Relaxed crystal structures

Be6SiO8 (P-42m), relaxed in r2SCAN:
{"group": "P-42m", "cell": {"a": 3.835, "c": 7.703}, "sites": [["Si", "1a", 0, 0, 0], ["Be", "4m", 0, 0.5, 0.2552], ["Be", "1c", 0, 0, 0.5], ["Be", "1b", 0.5, 0.5, 0.5], ["O", "4n", 0.2336, 0.2336, 0.1344], ["O", "4n", 0.2528, 0.2528, 0.6222]]}

Be6SiO8 (Pmn21), relaxed in r2SCAN:
{"group": "Pmn2_1", "cell": {"a": 5.454, "b": 9.469, "c": 4.428}, "sites": [["Si", "2a", 0, 0.0862, 0], ["Be", "4b", 0.2534, 0.1736, 0.5016], ["Be", "4b", 0.252, 0.3368, -0.0006], ["Be", "2a", 0, 0.4178, 0.4996], ["Be", "2a", 0, 0.5813, -0.0019], ["O", "2a", 0, 0.1056, 0.3657], ["O", "2a", 0, 0.9189, 0.9157], ["O", "4b", 0.2331, 0.1748, 0.8678], ["O", "4b", 0.2537, 0.3371, 0.3755], ["O", "2a", 0, 0.4191, 0.8767], ["O", "2a", 0, 0.5831, 0.3751]]}

Be6SiO8 (I-42m), relaxed in r2SCAN:
{"group": "I-42m", "cell": {"a": 3.836, "c": 15.401}, "sites": [["Si", "2a", 0, 0, 0], ["Be", "8h", 0, 0.5, 0.1276], ["Be", "4e", 0, 0, 0.2494], ["O", "8i", 0.2334, 0.2334, 0.0672], ["O", "8i", 0.2461, 0.2461, 0.3111]]}

Be6GeO8 (P-42m), relaxed in r2SCAN:
{"group": "P-42m", "cell": {"a": 3.842, "c": 7.922}, "sites": [["Ge", "1a", 0, 0, 0], ["Be", "4m", 0, 0.5, 0.2625], ["Be", "1c", 0, 0, 0.5], ["Be", "1b", 0.5, 0.5, 0.5], ["O", "4n", 0.2447, 0.2447, 0.1456], ["O", "4n", 0.2519, 0.2519, 0.6186]]}

Be6SiO8 (Pnma), relaxed in r2SCAN:
{"group": "Pnma", "cell": {"a": 18.87, "b": 5.462, "c": 4.429}, "sites": [["Si", "4c", 0.0426, 0.25, 0.8359], ["Be", "8d", 0.0859, 0.5035, 0.3409], ["Be", "8d", 0.1683, 0.502, 0.8389], ["Be", "4c", 0.2087, 0.25, 0.3389], ["Be", "4c", 0.2909, 0.25, 0.8374], ["O", "4c", 0.0517, 0.25, 0.2018], ["O", "4c", 0.4593, 0.25, 0.7535], ["O", "8d", 0.087, 0.4834, 0.7061], ["O", "8d", 0.1682, 0.5033, 0.2149], ["O", "4c", 0.2095, 0.25, 0.7161], ["O", "4c", 0.2917, 0.25, 0.2145]]}

Be6SiO8 (Cmc21), relaxed in r2SCAN:
{"group": "Cmc2_1", "cell": {"a": 5.455, "b": 18.937, "c": 4.429}, "sites": [["Si", "4a", 0, 0.2932, 0], ["Be", "8b", 0.2537, 0.3369, 0.5016], ["Be", "8b", 0.2517, 0.4184, -0.0006], ["Be", "4a", 0, 0.4587, 0.5], ["Be", "4a", 0, 0.9596, 0.4977], ["O", "4a", 0, 0.303, 0.3656], ["O", "4a", 0, 0.2095, 0.9159], ["O", "8b", 0.233, 0.3375, 0.8677], ["O", "8b", 0.2545, 0.4186, 0.3754], ["O", "4a", 0, 0.46, 0.8774], ["O", "4a", 0, 0.9581, 0.8743]]}

Be6SiO8 (Pmn21), relaxed in r2SCAN:
{"group": "Pmn2_1", "cell": {"a": 5.463, "b": 18.945, "c": 4.431}, "sites": [["Si", "2a", 0, 0.0846, -0.005], ["Si", "2a", 0, 0.8288, 0], ["Be", "4b", 0.252, 0.0406, 0.4971], ["Be", "4b", 0.2467, 0.2148, 0.0018], ["Be", "4b", 0.2481, 0.2963, 0.4993], ["Be", "2a", 0, 0.6634, 0.4999], ["Be", "2a", 0, 0.3373, 0.998], ["Be", "2a", 0, 0.4185, 0.4986], ["Be", "2a", 0, 0.5813, 0.999], ["Be", "4b", 0.2503, 0.4592, 0.9989], ["O", "4b", 0.229, 0.0395, 0.8612], ["O", "2a", 0, 0.0733, 0.3592], ["O", "2a", 0, 0.9121, 0.9154], ["O", "2a", 0, 0.8191, 0.3657], ["O", "2a", 0, 0.1684, 0.9152], ["O", "4b", 0.267, 0.2154, 0.3676], ["O", "4b", 0.2459, 0.2965, 0.8755], ["O", "2a", 0, 0.6625, 0.8771], ["O", "2a", 0, 0.336, 0.3747], ["O", "2a", 0, 0.4191, 0.8756], ["O", "2a", 0, 0.5814, 0.3763], ["O", "4b", 0.2495, 0.4589, 0.3759]]}
